Relaxed surfaces of Fe3Sn7 (Im-3m)

Miller indices refer to the conventional cell with roughly a = 9.3 Å. A slab's termination, or an adsorbate's site, needn't be the most stable one. Unless it was free, the lattice is the bulk crystal's, which may come from another functional.

A (100) slab with N added as an adsorbate (12 Fe, 1 N and 28 Sn atoms, net moment 2.3 μB), relaxed in RPBE with the first 26 atoms held:
41
Lattice="9.3972 0 0 0 9.3972 0 0 0 23.6758" pbc="T T F"
Sn 4.699 0 5.82
Sn 3.103 3.037 6.514
Sn 6.294 3.037 6.514
Sn 3.103 6.36 6.514
Sn 6.294 6.36 6.514
Sn 0 2.53 7.494
Sn 0 6.867 7.494
Fe 0 0 7.615
Sn 2.404 0 8.127
Sn 6.993 0 8.127
Fe 1.316 4.699 8.183
Fe 8.081 4.699 8.183
Fe 4.699 1.253 8.349
Fe 4.699 8.145 8.349
Sn 3.111 3.126 9.571
Sn 6.286 3.126 9.571
Sn 3.111 6.271 9.571
Sn 6.286 6.271 9.571
Fe 0 0 9.894
Sn 0 4.699 10.448
Sn 4.699 0 10.728
Fe 4.699 4.699 11.283
Sn 1.587 1.573 11.605
Sn 7.81 1.573 11.605
Sn 1.587 7.824 11.605
Sn 7.81 7.824 11.605
Fe 0 3.47 12.855
Sn 2.379 4.699 12.901
Sn 7.018 4.699 12.901
Fe 0 5.927 12.855
Fe 3.355 0 12.989
Fe 6.042 0 12.989
Sn 4.699 2.17 13.569
Sn 4.699 7.228 13.569
Fe 4.699 4.699 14.024
Sn 1.595 1.651 14.674
Sn 7.802 1.651 14.674
Sn 1.595 7.746 14.674
Sn 7.802 7.746 14.674
Sn 0 4.699 15.332
N 4.699 4.699 15.575

A (100) slab with N added as an adsorbate (12 Fe, 1 N and 28 Sn atoms, net moment 1.3 μB), relaxed in RPBE with the first 26 atoms held:
41
Lattice="9.3972 0 0 0 9.3972 0 0 0 23.6758" pbc="T T F"
Sn 4.699 0 5.82
Sn 3.103 3.037 6.514
Sn 6.294 3.037 6.514
Sn 3.103 6.36 6.514
Sn 6.294 6.36 6.514
Sn 0 2.53 7.494
Sn 0 6.867 7.494
Fe 0 0 7.615
Sn 2.404 0 8.127
Sn 6.993 0 8.127
Fe 1.316 4.699 8.183
Fe 8.081 4.699 8.183
Fe 4.699 1.253 8.349
Fe 4.699 8.145 8.349
Sn 3.111 3.126 9.571
Sn 6.286 3.126 9.571
Sn 3.111 6.271 9.571
Sn 6.286 6.271 9.571
Fe 0 0 9.894
Sn 0 4.699 10.448
Sn 4.699 0 10.728
Fe 4.699 4.699 11.283
Sn 1.587 1.573 11.605
Sn 7.81 1.573 11.605
Sn 1.587 7.824 11.605
Sn 7.81 7.824 11.605
Fe 0 3.457 12.858
Sn 2.355 4.671 12.864
Sn 7.042 4.671 12.864
Fe 0 5.917 12.868
Fe 3.339 0.026 12.987
Fe 6.058 0.026 12.987
Sn 4.699 2.179 13.586
Fe 4.699 4.722 13.802
Sn 4.699 7.407 13.859
Sn 1.593 1.649 14.678
Sn 7.805 1.649 14.678
Sn 1.561 7.767 14.685
Sn 7.836 7.767 14.685
N 4.699 5.66 15.143
Sn 0 4.681 15.336

A (100) slab with N added as an adsorbate (12 Fe, 1 N and 28 Sn atoms, net moment 3.2 μB), relaxed in RPBE with the first 26 atoms held:
41
Lattice="9.3972 0 0 0 9.3972 0 0 0 23.6758" pbc="T T F"
Sn 4.699 0 5.82
Sn 3.103 3.037 6.514
Sn 6.294 3.037 6.514
Sn 3.103 6.36 6.514
Sn 6.294 6.36 6.514
Sn 0 2.53 7.494
Sn 0 6.867 7.494
Fe 0 0 7.615
Sn 2.404 0 8.127
Sn 6.993 0 8.127
Fe 1.316 4.699 8.183
Fe 8.081 4.699 8.183
Fe 4.699 1.253 8.349
Fe 4.699 8.145 8.349
Sn 3.111 3.126 9.571
Sn 6.286 3.126 9.571
Sn 3.111 6.271 9.571
Sn 6.286 6.271 9.571
Fe 0 0 9.894
Sn 0 4.699 10.448
Sn 4.699 0 10.728
Fe 4.699 4.699 11.283
Sn 1.587 1.573 11.605
Sn 7.81 1.573 11.605
Sn 1.587 7.824 11.605
Sn 7.81 7.824 11.605
Fe 0 3.433 12.801
Fe 0 5.964 12.801
Sn 4.699 2.295 13.021
Sn 4.699 7.102 13.021
Fe 3.362 0 13.129
Fe 6.036 0 13.129
Sn 2.233 4.699 13.277
Sn 7.164 4.699 13.277
Fe 4.699 4.699 13.574
N 4.699 0 14.214
Sn 1.579 1.69 14.661
Sn 7.818 1.69 14.661
Sn 1.579 7.707 14.661
Sn 7.818 7.707 14.661
Sn 0 4.699 15.437

A (100) slab (12 Fe and 28 Sn atoms), relaxed in RPBE with the first 26 atoms held:
40
Lattice="9.3972 0 0 0 9.3972 0 0 0 23.6758" pbc="T T F"
Sn 4.699 0 5.82
Sn 3.103 3.037 6.514
Sn 6.294 3.037 6.514
Sn 3.103 6.36 6.514
Sn 6.294 6.36 6.514
Sn 0 2.53 7.494
Sn 0 6.867 7.494
Fe 0 0 7.615
Sn 2.404 0 8.127
Sn 6.993 0 8.127
Fe 1.316 4.699 8.183
Fe 8.081 4.699 8.183
Fe 4.699 1.253 8.349
Fe 4.699 8.145 8.349
Sn 3.111 3.126 9.571
Sn 6.286 3.126 9.571
Sn 3.111 6.271 9.571
Sn 6.286 6.271 9.571
Fe 0 0 9.894
Sn 0 4.699 10.448
Sn 4.699 0 10.728
Fe 4.699 4.699 11.283
Sn 1.587 1.573 11.605
Sn 7.81 1.573 11.605
Sn 1.587 7.824 11.605
Sn 7.81 7.824 11.605
Fe 0 3.446 12.827
Fe 0 5.952 12.827
Fe 3.381 0 12.992
Fe 6.016 0 12.992
Sn 2.299 4.699 13.017
Sn 7.098 4.699 13.017
Fe 4.699 4.699 13.565
Sn 4.699 2.167 13.681
Sn 4.699 7.23 13.681
Sn 1.598 1.662 14.662
Sn 7.799 1.662 14.662
Sn 1.598 7.735 14.662
Sn 7.799 7.735 14.662
Sn 0 4.699 15.346

A (100) slab with N added as an adsorbate (12 Fe, 1 N and 28 Sn atoms, net moment 2.2 μB), relaxed in RPBE with the first 21 atoms held:
41
Lattice="9.3972 0 0 0 9.3972 0 0 0 23.6758" pbc="T T F"
Sn 4.699 0 5.82
Sn 3.103 3.037 6.514
Sn 6.294 3.037 6.514
Sn 3.103 6.36 6.514
Sn 6.294 6.36 6.514
Sn 0 2.53 7.494
Sn 0 6.867 7.494
Fe 0 0 7.615
Sn 2.404 0 8.127
Sn 6.993 0 8.127
Fe 1.316 4.699 8.183
Fe 8.081 4.699 8.183
Fe 4.699 1.253 8.349
Fe 4.699 8.145 8.349
Sn 3.111 3.126 9.571
Sn 6.286 3.126 9.571
Sn 3.111 6.271 9.571
Sn 6.286 6.271 9.571
Fe 0 0 9.894
Sn 0 4.699 10.448
Sn 4.699 0 10.728
Fe 4.699 4.699 11.353
Sn 1.581 1.575 11.596
Sn 7.816 1.575 11.596
Sn 1.581 7.822 11.596
Sn 7.816 7.822 11.596
Fe 0 3.469 12.846
Fe 0 5.928 12.846
Sn 2.371 4.699 12.922
Sn 7.026 4.699 12.922
Fe 3.35 0 12.985
Fe 6.047 0 12.985
Sn 4.699 2.177 13.544
Sn 4.699 7.22 13.544
Fe 4.699 4.699 14.044
Sn 1.598 1.645 14.668
Sn 7.799 1.645 14.668
Sn 1.598 7.752 14.668
Sn 7.799 7.752 14.668
Sn 0 4.699 15.329
N 4.699 4.699 15.596

A (100) slab with N added as an adsorbate (12 Fe, 1 N and 28 Sn atoms, net moment 1.1 μB), relaxed in RPBE with the first 21 atoms held:
41
Lattice="9.3972 0 0 0 9.3972 0 0 0 23.6758" pbc="T T F"
Sn 4.699 0 5.82
Sn 3.103 3.037 6.514
Sn 6.294 3.037 6.514
Sn 3.103 6.36 6.514
Sn 6.294 6.36 6.514
Sn 0 2.53 7.494
Sn 0 6.867 7.494
Fe 0 0 7.615
Sn 2.404 0 8.127
Sn 6.993 0 8.127
Fe 1.316 4.699 8.183
Fe 8.081 4.699 8.183
Fe 4.699 1.253 8.349
Fe 4.699 8.145 8.349
Sn 3.111 3.126 9.571
Sn 6.286 3.126 9.571
Sn 3.111 6.271 9.571
Sn 6.286 6.271 9.571
Fe 0 0 9.894
Sn 0 4.699 10.448
Sn 4.699 0 10.728
Fe 4.699 4.738 11.376
Sn 1.578 1.564 11.582
Sn 7.819 1.564 11.582
Sn 1.581 7.815 11.603
Sn 7.816 7.815 11.603
Fe 0 3.445 12.851
Sn 2.35 4.655 12.893
Sn 7.047 4.655 12.893
Fe 0 5.905 12.87
Fe 3.335 0.018 12.982
Fe 6.062 0.018 12.982
Sn 4.699 2.168 13.594
Fe 4.699 4.71 13.847
Sn 4.699 7.406 13.865
Sn 1.591 1.632 14.661
Sn 7.806 1.632 14.661
Sn 1.562 7.754 14.684
Sn 7.836 7.754 14.684
N 4.699 5.684 15.167
Sn 0 4.661 15.34

A (100) slab with N added as an adsorbate (12 Fe, 1 N and 28 Sn atoms, net moment 3.3 μB), relaxed in RPBE with the first 21 atoms held:
41
Lattice="9.3972 0 0 0 9.3972 0 0 0 23.6758" pbc="T T F"
Sn 4.699 0 5.82
Sn 3.103 3.037 6.514
Sn 6.294 3.037 6.514
Sn 3.103 6.36 6.514
Sn 6.294 6.36 6.514
Sn 0 2.53 7.494
Sn 0 6.867 7.494
Fe 0 0 7.615
Sn 2.404 0 8.127
Sn 6.993 0 8.127
Fe 1.316 4.699 8.183
Fe 8.081 4.699 8.183
Fe 4.699 1.253 8.349
Fe 4.699 8.145 8.349
Sn 3.111 3.126 9.571
Sn 6.286 3.126 9.571
Sn 3.111 6.271 9.571
Sn 6.286 6.271 9.571
Fe 0 0 9.894
Sn 0 4.699 10.448
Sn 4.699 0 10.728
Fe 4.699 4.699 11.299
Sn 1.557 1.587 11.57
Sn 7.84 1.587 11.57
Sn 1.557 7.81 11.57
Sn 7.84 7.81 11.57
Fe 0 3.437 12.795
Fe 0 5.96 12.795
Sn 4.699 2.298 13.006
Sn 4.699 7.099 13.006
Fe 3.358 0 13.108
Fe 6.04 0 13.108
Sn 2.233 4.699 13.27
Sn 7.164 4.699 13.27
Fe 4.699 4.699 13.588
N 4.699 0 14.184
Sn 1.578 1.692 14.634
Sn 7.82 1.692 14.634
Sn 1.578 7.705 14.634
Sn 7.82 7.705 14.634
Sn 0 4.699 15.432

A (100) slab with O added as an adsorbate (12 Fe, 1 O and 28 Sn atoms, net moment 0.1 μB), relaxed in RPBE with the first 21 atoms held:
41
Lattice="9.3972 0 0 0 9.3972 0 0 0 23.6758" pbc="T T F"
Sn 4.699 0 5.82
Sn 3.103 3.037 6.514
Sn 6.294 3.037 6.514
Sn 3.103 6.36 6.514
Sn 6.294 6.36 6.514
Sn 0 2.53 7.494
Sn 0 6.867 7.494
Fe 0 0 7.615
Sn 2.404 0 8.127
Sn 6.993 0 8.127
Fe 1.316 4.699 8.183
Fe 8.081 4.699 8.183
Fe 4.699 1.253 8.349
Fe 4.699 8.145 8.349
Sn 3.111 3.126 9.571
Sn 6.286 3.126 9.571
Sn 3.111 6.271 9.571
Sn 6.286 6.271 9.571
Fe 0 0 9.894
Sn 0 4.699 10.448
Sn 4.699 0 10.728
Fe 4.699 4.699 11.271
Sn 1.585 1.57 11.589
Sn 7.812 1.57 11.589
Sn 1.585 7.827 11.589
Sn 7.812 7.827 11.589
Fe 0 3.447 12.859
Fe 0 5.95 12.859
Fe 3.369 0 13.016
Fe 6.029 0 13.016
Sn 2.311 4.699 12.96
Sn 7.087 4.699 12.96
Sn 4.699 2.169 13.639
Fe 4.699 4.699 13.572
Sn 4.699 7.228 13.639
Sn 1.623 1.654 14.636
Sn 7.774 1.654 14.636
Sn 1.623 7.743 14.636
Sn 7.774 7.743 14.636
O 0 0 14.967
Sn 0 4.699 15.357

A (100) slab with O added as an adsorbate (12 Fe, 1 O and 28 Sn atoms, net moment 0.6 μB), relaxed in RPBE with the first 21 atoms held:
41
Lattice="9.3972 0 0 0 9.3972 0 0 0 23.6758" pbc="T T F"
Sn 4.699 0 5.82
Sn 3.103 3.037 6.514
Sn 6.294 3.037 6.514
Sn 3.103 6.36 6.514
Sn 6.294 6.36 6.514
Sn 0 2.53 7.494
Sn 0 6.867 7.494
Fe 0 0 7.615
Sn 2.404 0 8.127
Sn 6.993 0 8.127
Fe 1.316 4.699 8.183
Fe 8.081 4.699 8.183
Fe 4.699 1.253 8.349
Fe 4.699 8.145 8.349
Sn 3.111 3.126 9.571
Sn 6.286 3.126 9.571
Sn 3.111 6.271 9.571
Sn 6.286 6.271 9.571
Fe 0 0 9.894
Sn 0 4.699 10.448
Sn 4.699 0 10.728
Sn 1.548 1.616 11.543
Sn 7.849 1.616 11.543
Fe 4.699 4.576 11.516
Sn 1.596 7.881 11.599
Sn 7.801 7.881 11.599
Fe 0 6.002 12.823
Fe 0 3.532 12.855
Sn 2.346 4.874 12.866
Sn 7.051 4.874 12.866
Fe 3.315 0.091 12.979
Fe 6.082 0.091 12.979
Sn 4.699 2.277 13.276
Sn 4.699 7.401 13.776
Fe 4.699 4.853 13.959
Sn 1.601 1.697 14.584
Sn 7.796 1.697 14.584
Sn 1.607 7.81 14.68
Sn 7.791 7.81 14.68
O 4.699 3.432 15.046
Sn 0 4.722 15.316

A (100) slab with CO added as an adsorbate (1 C, 12 Fe, 1 O and 28 Sn atoms, net moment 1.5 μB), relaxed in RPBE with the first 26 atoms held:
42
Lattice="9.3972 0 0 0 9.3972 0 0 0 23.6758" pbc="T T F"
Sn 4.699 0 5.82
Sn 3.103 3.037 6.514
Sn 6.294 3.037 6.514
Sn 3.103 6.36 6.514
Sn 6.294 6.36 6.514
Sn 0 2.53 7.494
Sn 0 6.867 7.494
Fe 0 0 7.615
Sn 2.404 0 8.127
Sn 6.993 0 8.127
Fe 1.316 4.699 8.183
Fe 8.081 4.699 8.183
Fe 4.699 1.253 8.349
Fe 4.699 8.145 8.349
Sn 3.111 3.126 9.571
Sn 6.286 3.126 9.571
Sn 3.111 6.271 9.571
Sn 6.286 6.271 9.571
Fe 0 0 9.894
Sn 0 4.699 10.448
Sn 4.699 0 10.728
Fe 4.699 4.699 11.283
Sn 1.587 1.573 11.605
Sn 7.81 1.573 11.605
Sn 1.587 7.824 11.605
Sn 7.81 7.824 11.605
Fe 0 3.464 12.848
Fe 0 5.937 12.841
Fe 3.377 0 12.99
Fe 6.02 0 12.99
Sn 2.323 4.698 13.038
Sn 7.074 4.698 13.039
Sn 4.699 2.188 13.572
Sn 4.699 7.208 13.573
Fe 4.699 4.698 13.728
Sn 1.583 1.64 14.665
Sn 7.814 1.64 14.665
Sn 1.585 7.758 14.668
Sn 7.812 7.758 14.668
Sn 0.001 4.714 15.368
C 4.696 4.699 15.508
O 4.695 4.695 16.679

A (100) slab with CO2H added as an adsorbate (1 C, 12 Fe, 1 H, 2 O and 28 Sn atoms, net moment 1 μB), relaxed in RPBE with the first 26 atoms held:
44
Lattice="9.3972 0 0 0 9.3972 0 0 0 23.6758" pbc="T T F"
Sn 4.699 0 5.82
Sn 3.103 3.037 6.514
Sn 6.294 3.037 6.514
Sn 3.103 6.36 6.514
Sn 6.294 6.36 6.514
Sn 0 2.53 7.494
Sn 0 6.867 7.494
Fe 0 0 7.615
Sn 2.404 0 8.127
Sn 6.993 0 8.127
Fe 1.316 4.699 8.183
Fe 8.081 4.699 8.183
Fe 4.699 1.253 8.349
Fe 4.699 8.145 8.349
Sn 3.111 3.126 9.571
Sn 6.286 3.126 9.571
Sn 3.111 6.271 9.571
Sn 6.286 6.271 9.571
Fe 0 0 9.894
Sn 0 4.699 10.448
Sn 4.699 0 10.728
Fe 4.699 4.699 11.283
Sn 1.587 1.573 11.605
Sn 7.81 1.573 11.605
Sn 1.587 7.824 11.605
Sn 7.81 7.824 11.605
Fe 9.396 3.457 12.841
Fe 0.003 5.929 12.853
Fe 3.391 0.004 13.014
Fe 6.006 0.004 13.014
Sn 2.331 4.688 13.045
Sn 7.068 4.693 13.049
Sn 4.696 2.186 13.707
Fe 4.699 4.723 13.657
Sn 4.7 7.215 13.677
Sn 1.561 1.596 14.645
Sn 7.831 1.605 14.646
Sn 1.592 7.717 14.652
Sn 7.811 7.724 14.651
Sn 0.002 4.628 15.361
C 4.686 4.249 15.567
O 4.68 3.042 15.979
O 4.682 5.197 16.558
H 4.674 4.708 17.412

A (100) slab with CO2H added as an adsorbate (1 C, 12 Fe, 1 H, 2 O and 28 Sn atoms, net moment 0.8 μB), relaxed in RPBE with the first 26 atoms held:
44
Lattice="9.3972 0 0 0 9.3972 0 0 0 23.6758" pbc="T T F"
Sn 4.699 0 5.82
Sn 3.103 3.037 6.514
Sn 6.294 3.037 6.514
Sn 3.103 6.36 6.514
Sn 6.294 6.36 6.514
Sn 0 2.53 7.494
Sn 0 6.867 7.494
Fe 0 0 7.615
Sn 2.404 0 8.127
Sn 6.993 0 8.127
Fe 1.316 4.699 8.183
Fe 8.081 4.699 8.183
Fe 4.699 1.253 8.349
Fe 4.699 8.145 8.349
Sn 3.111 3.126 9.571
Sn 6.286 3.126 9.571
Sn 3.111 6.271 9.571
Sn 6.286 6.271 9.571
Fe 0 0 9.894
Sn 0 4.699 10.448
Sn 4.699 0 10.728
Fe 4.699 4.699 11.283
Sn 1.587 1.573 11.605
Sn 7.81 1.573 11.605
Sn 1.587 7.824 11.605
Sn 7.81 7.824 11.605
Sn 2.386 4.699 12.749
Fe 0.025 3.477 12.901
Fe 0.025 5.92 12.897
Fe 3.381 0 12.998
Fe 6.016 0 12.998
Sn 7.068 4.699 12.965
Sn 4.689 2.178 13.653
Sn 4.689 7.219 13.655
Fe 4.684 4.698 13.79
Sn 1.556 1.594 14.638
Sn 7.76 1.655 14.643
Sn 7.762 7.746 14.643
Sn 1.557 7.8 14.64
Sn 0.322 4.704 15.412
C 3.991 4.695 15.641
O 2.837 4.69 16.131
O 5.03 4.696 16.558
H 4.608 4.69 17.445

A (100) slab with CO2H added as an adsorbate (1 C, 12 Fe, 1 H, 2 O and 28 Sn atoms, net moment 0.9 μB), relaxed in RPBE with the first 26 atoms held:
44
Lattice="9.3972 0 0 0 9.3972 0 0 0 23.6758" pbc="T T F"
Sn 4.699 0 5.82
Sn 3.103 3.037 6.514
Sn 6.294 3.037 6.514
Sn 3.103 6.36 6.514
Sn 6.294 6.36 6.514
Sn 0 2.53 7.494
Sn 0 6.867 7.494
Fe 0 0 7.615
Sn 2.404 0 8.127
Sn 6.993 0 8.127
Fe 1.316 4.699 8.183
Fe 8.081 4.699 8.183
Fe 4.699 1.253 8.349
Fe 4.699 8.145 8.349
Sn 3.111 3.126 9.571
Sn 6.286 3.126 9.571
Sn 3.111 6.271 9.571
Sn 6.286 6.271 9.571
Fe 0 0 9.894
Sn 0 4.699 10.448
Sn 4.699 0 10.728
Fe 4.699 4.699 11.283
Sn 1.587 1.573 11.605
Sn 7.81 1.573 11.605
Sn 1.587 7.824 11.605
Sn 7.81 7.824 11.605
Sn 2.39 4.7 12.743
Fe 0.033 3.477 12.905
Fe 0.034 5.92 12.882
Fe 3.379 0.001 13.001
Fe 6.012 0.001 12.996
Sn 7.078 4.702 13.013
Sn 4.685 2.181 13.655
Sn 4.681 7.22 13.656
Fe 4.683 4.701 13.778
Sn 1.552 1.596 14.636
Sn 7.75 1.652 14.645
Sn 7.748 7.743 14.648
Sn 1.544 7.812 14.639
Sn 0.369 4.734 15.422
C 3.953 4.698 15.614
O 2.788 4.692 16.069
H 5.787 4.71 16.17
O 4.915 4.703 16.612

A (100) slab with CO2H added as an adsorbate (1 C, 12 Fe, 1 H, 2 O and 28 Sn atoms, net moment 1.1 μB), relaxed in RPBE with the first 21 atoms held:
44
Lattice="9.3972 0 0 0 9.3972 0 0 0 23.6758" pbc="T T F"
Sn 4.699 0 5.82
Sn 3.103 3.037 6.514
Sn 6.294 3.037 6.514
Sn 3.103 6.36 6.514
Sn 6.294 6.36 6.514
Sn 0 2.53 7.494
Sn 0 6.867 7.494
Fe 0 0 7.615
Sn 2.404 0 8.127
Sn 6.993 0 8.127
Fe 1.316 4.699 8.183
Fe 8.081 4.699 8.183
Fe 4.699 1.253 8.349
Fe 4.699 8.145 8.349
Sn 3.111 3.126 9.571
Sn 6.286 3.126 9.571
Sn 3.111 6.271 9.571
Sn 6.286 6.271 9.571
Fe 0 0 9.894
Sn 0 4.699 10.448
Sn 4.699 0 10.728
Fe 4.698 4.701 11.28
Sn 1.582 1.564 11.562
Sn 7.815 1.565 11.563
Sn 1.578 7.817 11.584
Sn 7.816 7.819 11.581
Fe 0 3.43 12.791
Fe -0.001 5.895 12.899
Fe 3.378 0.001 13
Fe 6.019 0.002 13.002
Sn 2.323 4.655 13.063
Sn 7.074 4.653 13.065
Fe 4.698 4.712 13.647
Sn 4.698 7.207 13.636
Sn 4.696 2.174 13.693
Sn 1.584 1.465 14.63
Sn 7.809 1.473 14.631
Sn 1.604 7.651 14.617
Sn 7.792 7.659 14.611
Sn 0.004 4.108 15.423
C 4.698 4.227 15.555
O 4.696 3.018 15.965
O 4.701 5.173 16.547
H 4.703 4.68 17.399

A (100) slab with CO2H added as an adsorbate (1 C, 12 Fe, 1 H, 2 O and 28 Sn atoms, net moment 0.7 μB), relaxed in RPBE with the first 21 atoms held:
44
Lattice="9.3972 0 0 0 9.3972 0 0 0 23.6758" pbc="T T F"
Sn 4.699 0 5.82
Sn 3.103 3.037 6.514
Sn 6.294 3.037 6.514
Sn 3.103 6.36 6.514
Sn 6.294 6.36 6.514
Sn 0 2.53 7.494
Sn 0 6.867 7.494
Fe 0 0 7.615
Sn 2.404 0 8.127
Sn 6.993 0 8.127
Fe 1.316 4.699 8.183
Fe 8.081 4.699 8.183
Fe 4.699 1.253 8.349
Fe 4.699 8.145 8.349
Sn 3.111 3.126 9.571
Sn 6.286 3.126 9.571
Sn 3.111 6.271 9.571
Sn 6.286 6.271 9.571
Fe 0 0 9.894
Sn 0 4.699 10.448
Sn 4.699 0 10.728
Fe 4.708 4.698 11.34
Sn 1.579 1.564 11.555
Sn 7.814 1.574 11.589
Sn 1.577 7.831 11.554
Sn 7.815 7.821 11.592
Sn 2.387 4.697 12.756
Fe 0.028 3.475 12.894
Fe 0.028 5.918 12.893
Sn 7.07 4.697 12.972
Fe 3.375 9.395 12.993
Fe 6.016 9.395 12.986
Sn 4.692 2.175 13.657
Sn 4.692 7.218 13.655
Fe 4.685 4.696 13.824
Sn 1.553 1.598 14.588
Sn 7.761 1.643 14.636
Sn 7.759 7.742 14.64
Sn 1.551 7.797 14.587
Sn 0.307 4.698 15.408
C 3.97 4.698 15.666
O 2.81 4.695 16.142
O 4.997 4.703 16.595
H 4.564 4.7 17.478

A (100) slab with CO2H added as an adsorbate (1 C, 12 Fe, 1 H, 2 O and 28 Sn atoms, net moment 0.7 μB), relaxed in RPBE with the first 21 atoms held:
44
Lattice="9.3972 0 0 0 9.3972 0 0 0 23.6758" pbc="T T F"
Sn 4.699 0 5.82
Sn 3.103 3.037 6.514
Sn 6.294 3.037 6.514
Sn 3.103 6.36 6.514
Sn 6.294 6.36 6.514
Sn 0 2.53 7.494
Sn 0 6.867 7.494
Fe 0 0 7.615
Sn 2.404 0 8.127
Sn 6.993 0 8.127
Fe 1.316 4.699 8.183
Fe 8.081 4.699 8.183
Fe 4.699 1.253 8.349
Fe 4.699 8.145 8.349
Sn 3.111 3.126 9.571
Sn 6.286 3.126 9.571
Sn 3.111 6.271 9.571
Sn 6.286 6.271 9.571
Fe 0 0 9.894
Sn 0 4.699 10.448
Sn 4.699 0 10.728
Fe 4.711 4.694 11.332
Sn 1.576 1.56 11.544
Sn 7.813 1.575 11.598
Sn 1.579 7.831 11.554
Sn 7.813 7.816 11.601
Sn 2.392 4.7 12.747
Fe 0.039 3.472 12.917
Fe 0.038 5.916 12.865
Sn 7.082 4.701 13.024
Fe 3.371 9.394 12.998
Fe 6.012 9.391 12.985
Sn 4.694 2.175 13.65
Sn 4.684 7.216 13.661
Fe 4.683 4.695 13.805
Sn 1.556 1.599 14.564
Sn 7.752 1.636 14.645
Sn 1.536 7.808 14.59
Sn 7.747 7.742 14.657
Sn 0.35 4.771 15.423
C 3.929 4.688 15.628
O 2.76 4.674 16.072
H 5.758 4.705 16.208
O 4.88 4.692 16.637

A (100) slab with CO2H added as an adsorbate (1 C, 12 Fe, 1 H, 2 O and 28 Sn atoms, net moment 0.1 μB), relaxed in RPBE with the first 21 atoms held:
44
Lattice="9.3972 0 0 0 9.3972 0 0 0 23.6758" pbc="T T F"
Sn 4.699 0 5.82
Sn 3.103 3.037 6.514
Sn 6.294 3.037 6.514
Sn 3.103 6.36 6.514
Sn 6.294 6.36 6.514
Sn 0 2.53 7.494
Sn 0 6.867 7.494
Fe 0 0 7.615
Sn 2.404 0 8.127
Sn 6.993 0 8.127
Fe 1.316 4.699 8.183
Fe 8.081 4.699 8.183
Fe 4.699 1.253 8.349
Fe 4.699 8.145 8.349
Sn 3.111 3.126 9.571
Sn 6.286 3.126 9.571
Sn 3.111 6.271 9.571
Sn 6.286 6.271 9.571
Fe 0 0 9.894
Sn 0 4.699 10.448
Sn 4.699 0 10.728
Fe 4.697 4.708 11.412
Sn 1.586 1.547 11.551
Sn 7.811 1.547 11.551
Sn 1.582 7.804 11.606
Sn 7.818 7.806 11.599
Fe 9.395 3.421 12.8
Sn 2.359 4.644 12.886
Sn 7.035 4.645 12.887
Fe 9.395 5.876 12.867
Fe 3.372 9.395 12.99
Fe 6.026 9.395 12.993
Sn 4.696 7.251 13.689
Sn 4.697 2.126 13.851
Fe 4.697 4.701 13.873
Sn 1.563 1.54 14.596
Sn 7.833 1.548 14.596
Sn 7.79 7.637 14.642
Sn 1.604 7.628 14.654
Sn 0.013 4.458 15.318
O 4.705 4.591 15.892
O 4.692 2.329 16.221
C 4.698 3.534 16.61
H 4.698 3.703 17.706
